Relaxed structures from a DFT study of gaseous Si(SiH3)F3; name: trifluoro(silyl)silane

They can include metastable forms and fragments. An ion may have rearranged or come apart. Learned potentials proposed many of the starting structures.

The cation of Si(SiH3)F3 (3 F, 3 H and 2 Si atoms, charge +1, doublet), relaxed in ωB97X-D3(BJ):
8
pbc="F F F"
Si -0.746 -0.769 -0.696
Si 0.818 0.845 0.763
H 1.619 -0.226 1.381
H 1.386 1.59 -0.374
H -0.266 1.462 1.546
F -1.493 -1.574 0.398
F -1.612 0.237 -1.496
F 0.295 -1.566 -1.523

The anion of Si(SiH3)F3 (3 F, 3 H and 2 Si atoms, charge -1, doublet), relaxed in ωB97X-D3(BJ):
8
pbc="F F F"
Si 0.017 0.493 1.079
Si 0.073 -0.493 -1.147
H -0.832 -1.295 -2.107
H 1.297 -1.362 -1.093
H 0.465 0.673 -2.009
F -1.328 1.426 0.992
F -0.47 -0.778 1.992
F 0.777 1.336 2.293
